Relaxed point defects in AgCuIn2Te4 (I-42m)

Each is one defect in a periodic cell, named by the atoms that it adds and removes. Nearby atoms may have rearranged, and its site needn't be the most stable one. Unless it was free, the lattice is the bulk crystal's, which may come from another functional.

In in place of one Ag atom (Ag5Cu6In13Te24, charge +1, atomic moments summing to 0.7 μB), relaxed in r2SCAN+rVV10:
48
Lattice="3.166 -9.4981 -6.2911 3.166 9.4981 -6.2911 9.4981 -3.166 6.2911" pbc="T T T"
In 6.399 -3.232 -9.378
In 9.548 -0.052 -9.377
In 6.279 3.201 -9.38
Te 4.811 -4.845 -7.709
Te 7.821 -1.487 -7.699
Te 4.835 1.485 -7.704
Cu 6.336 -6.339 -6.331
Ag 9.474 -3.168 -6.273
Ag 3.176 -3.142 -6.296
Cu 6.345 0.016 -6.255
Cu 12.674 -0.007 -6.25
Ag 3.17 3.161 -6.285
Cu 6.326 6.343 -6.251
Te 7.807 -4.845 -4.853
Te 4.854 -1.51 -4.861
Te 11.151 -1.498 -4.854
Te 7.85 1.516 -4.853
Te 4.846 4.813 -4.854
Te 4.883 -7.791 -4.771
Te 14.115 -4.893 -4.747
In 9.482 -6.336 -3.158
In 3.211 0.041 -3.207
In 12.59 3.101 -3.215
In 9.427 6.255 -3.217
In 6.322 -3.181 -3.141
In 12.6 -3.118 -3.095
In 9.474 -0.007 -3.149
In 6.342 3.145 -3.143
Te 10.928 -10.962 -1.543
Te 1.706 -1.727 -1.539
Te 8.028 -7.999 -1.417
Te 4.656 -4.652 -1.414
Te 10.981 -4.686 -1.432
Te 7.985 -1.667 -1.449
Te 10.993 1.643 -1.435
Te 4.669 1.653 -1.438
Te 7.972 4.67 -1.425
Ag 6.341 -6.328 -0.007
Cu 9.496 -3.159 -0.046
Ag 6.366 0.016 -0.002
Cu 9.511 3.181 -0.049
In 12.651 6.324 -0.005
Te 11.029 -8.004 1.417
Te 8.015 -4.653 1.405
Te 10.986 -1.678 1.412
Te 4.664 -1.633 1.408
Te 8.007 1.707 1.415
In 9.532 0.042 3.082

In in place of one Cu atom (Ag6Cu5In13Te24, charge +2), loosely relaxed in r2SCAN+rVV10:
48
Lattice="3.166 -9.4981 -6.2911 3.166 9.4981 -6.2911 9.4981 -3.166 6.2911" pbc="T T T"
In 6.229 -3.242 -9.52
Te 7.944 -1.626 -7.88
Te 4.705 1.61 -7.865
Te 4.825 -4.851 -7.732
Cu 6.321 -6.331 -6.298
In 6.338 -0.009 -6.283
Ag 9.52 -3.205 -6.204
Ag 3.128 3.201 -6.197
Te 4.827 -7.849 -4.893
Te 14.156 -4.837 -4.916
Te 11.183 -1.488 -4.878
Te 4.854 4.846 -4.869
Te 7.826 -4.867 -4.85
Te 4.708 -1.641 -4.719
Te 7.962 1.622 -4.712
In 6.425 -9.421 -3.224
In 3.244 -6.265 -3.227
In 9.523 -6.348 -3.151
In 12.586 -3.271 -3.225
In 6.43 -3.245 -3.062
In 9.591 -0.08 -3.065
In 3.09 0.08 -3.074
In 6.26 3.242 -3.06
Te 10.997 -11.006 -1.447
Te 8.023 -7.997 -1.432
Te 4.639 -4.649 -1.412
Te 10.957 -4.644 -1.424
Te 1.65 -1.67 -1.441
Te 7.991 -1.64 -1.392
Te 4.672 1.66 -1.394
Te 11.023 1.675 -1.429
Te 8.005 4.686 -1.423
Ag 12.606 -6.373 -0.097
Ag 6.381 -6.283 -0.084
Cu 9.522 -9.508 -0.027
Cu 9.472 -3.153 0.022
Cu 3.153 -3.127 -0.006
Cu 9.487 3.152 -0.03
Ag 6.334 0.011 0.053
Te 10.982 -8.001 1.42
Te 7.996 -4.668 1.446
Te 4.676 -1.686 1.43
Te 10.973 -1.667 1.443
Te 8.014 1.675 1.434
In 9.5 -6.331 3.132
In 6.34 -3.17 3.147
In 9.469 -0.001 3.144
Ag 9.492 -3.165 6.252

In in place of one Cu atom (Ag6Cu5In13Te24, charge +1, atomic moments summing to 0.6 μB), relaxed in r2SCAN+rVV10:
48
Lattice="3.166 -9.4981 -6.2911 3.166 9.4981 -6.2911 9.4981 -3.166 6.2911" pbc="T T T"
In 6.228 -3.28 -9.547
Te 7.929 -1.644 -7.914
Te 4.683 1.596 -7.908
Te 4.818 -4.86 -7.719
Cu 6.335 -6.32 -6.284
In 6.332 -0.005 -6.293
Ag 9.507 -3.183 -6.206
Ag 3.161 3.192 -6.201
Te 4.835 -7.835 -4.887
Te 14.183 -4.809 -4.898
Te 11.167 -1.459 -4.895
Te 4.887 4.834 -4.877
Te 7.843 -4.86 -4.841
Te 4.714 -1.632 -4.679
Te 7.972 1.622 -4.7
In 12.549 -3.268 -3.253
In 6.412 -9.45 -3.237
In 9.522 -6.36 -3.152
In 3.212 -6.271 -3.238
In 12.644 3.154 -3.153
In 6.408 -3.267 -3.05
In 9.585 -0.073 -3.069
In 3.074 0.062 -3.064
In 6.268 3.226 -3.069
In 9.491 6.306 -3.144
Te 10.98 -11.008 -1.453
Te 8.01 -8.01 -1.448
Te 4.621 -4.683 -1.401
Te 10.947 -4.65 -1.42
Te 1.63 -1.684 -1.423
Te 7.995 -1.651 -1.393
Te 4.662 1.661 -1.393
Te 11.023 1.668 -1.406
Te 7.996 4.683 -1.407
Ag 6.385 -6.294 -0.076
Ag 12.63 -6.341 -0.093
Cu 9.526 -9.49 -0.025
Cu 3.167 -3.122 -0.006
Cu 9.486 -3.141 0.034
Ag 6.351 0.025 0.044
Cu 9.516 3.183 -0.011
Te 10.98 -7.969 1.409
Te 8.004 -4.662 1.447
Te 4.705 -1.684 1.418
Te 8.035 1.689 1.431
Te 10.989 -1.651 1.452
In 9.464 -0.004 3.145
Ag 9.5 -3.141 6.251

One Cu vacancy (Ag16Cu15In32Te64, charge -1), relaxed in r2SCAN+rVV10:
127
Lattice="0 -12.6642 -12.5822 -12.6642 0 -12.5822 12.6642 0 -12.5822" pbc="T T T"
In -3.125 -12.613 -34.569
In -0.05 -9.542 -34.565
Te -1.391 -11.277 -32.845
Ag -3.105 -9.559 -31.558
Cu -6.306 -12.662 -31.442
Ag 3.111 -9.556 -31.38
Cu 0 -6.359 -31.441
Te 1.408 -11.254 -30.062
Te -4.798 -11.16 -30.015
Te -1.506 -7.864 -30.015
In 9.494 -12.66 -28.305
In 3.121 -12.616 -28.339
In -6.32 -9.515 -28.317
In 0.052 -9.538 -28.338
In 6.322 -9.499 -28.31
In -3.152 -6.343 -28.318
In 3.169 -6.341 -28.31
In 0.004 -3.17 -28.304
Te -8.01 -10.985 -26.6
Te -1.674 -10.99 -26.625
Te 4.656 -10.998 -26.604
Te -4.664 -8 -26.609
Te 1.665 -7.998 -26.604
Te -1.681 -4.654 -26.601
Ag -6.332 -12.658 -25.182
Cu -3.164 -9.502 -25.173
Cu 3.161 -9.498 -25.159
Ag -0.008 -6.33 -25.18
Cu -9.504 -9.498 -25.136
Cu 9.497 -9.496 -25.147
Cu -3.168 -3.161 -25.136
Cu 3.163 -3.163 -25.147
Ag -0.004 -0.001 -25.145
Te -11 -10.998 -23.705
Te -4.667 -10.997 -23.726
Te 1.659 -11.006 -23.73
Te 7.991 -11.008 -23.723
Te -7.99 -7.99 -23.722
Te -1.669 -7.997 -23.727
Te 4.666 -7.994 -23.72
Te -4.675 -4.675 -23.722
Te 1.653 -4.668 -23.722
Te -1.669 -1.666 -23.704
In 3.171 -12.662 -22.022
In -6.344 -9.513 -22.01
In 0.003 -9.494 -22.022
In 6.339 -9.496 -22.017
In -9.512 -6.346 -22.009
In -3.153 -6.321 -22.01
In 3.164 -6.322 -22.017
In 9.496 -6.342 -22.015
In -6.321 -3.152 -22.011
In 6.321 -3.168 -22.015
In 0.049 -3.12 -21.985
In 3.121 -0.052 -21.987
Te -7.856 -11.168 -20.313
Te -1.497 -11.169 -20.317
Te 4.845 -11.174 -20.311
Te -11.17 -7.853 -20.309
Te -4.839 -7.825 -20.318
Te 1.486 -7.817 -20.309
Te 7.832 -7.834 -20.298
Te -7.828 -4.836 -20.32
Te -1.499 -4.809 -20.313
Te 4.819 -4.823 -20.297
Te -4.815 -1.493 -20.312
Te 1.38 -1.38 -20.262
Ag 3.092 -3.1 -18.975
Ag -3.17 -9.498 -18.884
Ag 3.167 -9.497 -18.893
Cu -6.333 -6.329 -18.864
Cu -0.007 -6.306 -18.861
Cu 6.327 -6.329 -18.864
Cu 6.299 -0.002 -18.86
Ag -3.111 -3.105 -18.806
Te -1.407 -1.414 -17.479
Te -4.839 -11.167 -17.436
Te 1.503 -11.16 -17.43
Te -7.841 -7.842 -17.447
Te -1.502 -7.831 -17.434
Te 4.829 -7.839 -17.428
Te -11.164 -4.835 -17.435
Te -4.82 -4.819 -17.448
Te 1.503 -4.805 -17.434
Te 7.835 -4.828 -17.429
Te -7.829 -1.499 -17.435
Te 4.796 -1.507 -17.433
In -0.054 -3.132 -15.755
In -3.122 -0.054 -15.757
In -0.005 -9.496 -15.721
In -3.168 -6.323 -15.728
In 3.153 -6.323 -15.737
In -6.322 -3.166 -15.729
In 6.319 -3.153 -15.737
In -9.495 -0.004 -15.722
Te -1.672 -10.995 -14.012
Te -4.661 -8.005 -14.028
Te 1.675 -8.004 -14.02
Te -8.007 -4.655 -14.027
Te -1.67 -4.664 -14.017
Te 4.66 -4.663 -14.027
Te -10.999 -1.666 -14.013
Te -4.661 -1.665 -14.022
Te 1.669 -1.676 -14.043
Te 8.003 -1.676 -14.021
Ag -6.333 -6.331 -12.598
Ag 0.005 -6.334 -12.592
Ag 6.331 -6.332 -12.601
Cu -3.168 -3.164 -12.573
Cu 3.158 -3.163 -12.591
Ag 0 -0.001 -12.624
Ag 6.331 -0.005 -12.6
Te -1.656 -7.995 -11.136
Te -4.67 -4.669 -11.135
Te 1.669 -4.668 -11.142
Te -7.994 -1.655 -11.14
Te -1.659 -1.66 -11.147
Te 4.665 -1.669 -11.147
In -0.004 -3.172 -9.438
In -3.172 -0.006 -9.439
Te -1.49 -4.846 -7.727
Te -4.849 -1.489 -7.726
Te 1.492 -1.494 -7.733
Ag -3.168 -3.168 -6.31
Ag 3.168 -3.168 -6.301
Cu -0.002 0.001 -6.279
Te -1.505 -1.505 -4.847

One Ag vacancy (Ag15Cu16In32Te64, charge -1), relaxed in r2SCAN+rVV10:
127
Lattice="0 -12.6642 -12.5822 -12.6642 0 -12.5822 12.6642 0 -12.5822" pbc="T T T"
Te -1.504 -11.159 -32.92
Cu 0 -12.663 -31.488
Cu -6.337 -12.662 -31.44
Cu 6.33 -12.663 -31.443
Cu -0.001 -6.332 -31.447
Te -4.827 -11.155 -30.014
Te 1.498 -11.169 -30.029
Te -1.508 -7.835 -30.015
In 3.166 -12.662 -28.315
In -6.341 -9.506 -28.297
In 0.006 -9.499 -28.317
In -3.154 -6.32 -28.296
Te -8.02 -10.989 -26.597
Te -1.675 -10.987 -26.608
Te 4.659 -10.993 -26.605
Te -4.665 -7.996 -26.601
Te 1.67 -8.001 -26.605
Te -1.675 -4.641 -26.594
Ag -0.001 -12.662 -25.181
Cu -3.168 -9.491 -25.152
Cu 3.167 -9.494 -25.152
Ag 0.002 -6.319 -25.177
Cu -9.57 -9.569 -25.1
Ag -6.334 -6.332 -25.145
Cu -3.097 -3.097 -25.085
Te -11.145 -11.145 -23.85
Te -1.519 -1.524 -23.841
Te -4.669 -11.002 -23.722
Te 1.664 -11.002 -23.72
Te 8.015 -11.001 -23.732
Te -8.022 -8.023 -23.735
Te -1.659 -7.991 -23.72
Te 4.674 -7.991 -23.725
Te -4.644 -4.647 -23.73
Te 1.665 -4.648 -23.73
In -9.553 -12.616 -22.077
In -12.616 -9.551 -22.08
In -0.05 -3.12 -22.07
In -3.117 -0.05 -22.073
In -3.165 -12.661 -22.01
In -6.344 -9.501 -22.017
In -0.002 -9.499 -22.009
In 6.346 -9.509 -22.03
In -9.499 -6.345 -22.018
In -3.168 -6.326 -22.012
In 3.158 -6.32 -22.03
In -6.321 -3.167 -22.014
Te -7.841 -11.184 -20.329
Te -1.493 -11.171 -20.3
Te 4.835 -11.161 -20.31
Te -11.186 -7.838 -20.33
Te -4.842 -7.83 -20.312
Te 1.498 -7.823 -20.31
Te 7.821 -7.821 -20.317
Te -7.833 -4.835 -20.315
Te -1.485 -4.829 -20.322
Te 4.841 -4.839 -20.317
Te -4.831 -1.479 -20.324
Te 1.501 -1.502 -20.336
Ag -9.5 -9.499 -18.9
Ag -3.167 -9.497 -18.869
Ag 3.162 -9.498 -18.871
Ag 9.499 -9.497 -18.899
Cu -6.338 -6.331 -18.862
Cu -0.002 -6.334 -18.856
Cu 6.332 -6.33 -18.859
Ag -3.167 -3.163 -18.896
Ag 3.165 -3.164 -18.899
Cu -0.004 -12.66 -18.827
Te -4.816 -11.177 -17.412
Te 1.509 -11.152 -17.409
Te -7.84 -7.838 -17.431
Te -1.49 -7.849 -17.411
Te 4.833 -7.832 -17.427
Te -11.177 -4.816 -17.414
Te -4.832 -4.826 -17.431
Te 1.51 -4.829 -17.432
Te 7.834 -4.831 -17.426
Te -7.852 -1.488 -17.412
Te -1.495 -1.497 -17.448
Te 4.83 -1.511 -17.431
In -3.111 -12.62 -15.664
In -0.048 -9.553 -15.664
In -6.324 -9.499 -15.729
In -9.498 -6.321 -15.727
In -3.17 -6.342 -15.728
In 3.159 -6.343 -15.714
In -6.346 -3.166 -15.727
In -0.004 -3.166 -15.734
In 6.346 -3.158 -15.713
In -12.618 -3.112 -15.665
In -9.554 -0.044 -15.665
In -3.162 -0.004 -15.735
Te -4.641 -8.026 -14.013
Te 1.671 -8.018 -14.015
Te -1.674 -4.66 -14.024
Te 4.664 -4.663 -14.017
Te -8.039 -4.627 -14.011
Te -4.661 -1.67 -14.026
Te 1.672 -1.673 -14.024
Te 8.02 -1.673 -14.011
Te -1.518 -11.148 -13.893
Te -11.159 -1.506 -13.893
Cu -3.099 -9.568 -12.641
Ag -6.339 -6.326 -12.626
Ag -0.002 -6.34 -12.595
Cu -3.17 -3.167 -12.571
Cu 3.167 -3.169 -12.568
Cu -9.579 -3.08 -12.635
Ag -6.339 0 -12.597
Ag 6.34 0.001 -12.594
Te -1.666 -8.015 -11.153
Te -8.014 -1.662 -11.15
Te -4.674 -4.673 -11.145
Te 1.66 -4.671 -11.138
Te -1.663 -1.663 -11.139
Te 4.67 -1.662 -11.137
In -3.157 -6.345 -9.45
In -6.344 -3.155 -9.448
In 0.004 -3.165 -9.427
In 3.166 -0.004 -9.426
Te -1.502 -4.837 -7.731
Te -4.839 -1.498 -7.728
Te 1.486 -1.486 -7.716
Ag -3.164 -3.163 -6.29
Ag 3.164 -3.165 -6.29
Te -1.51 -1.51 -4.827
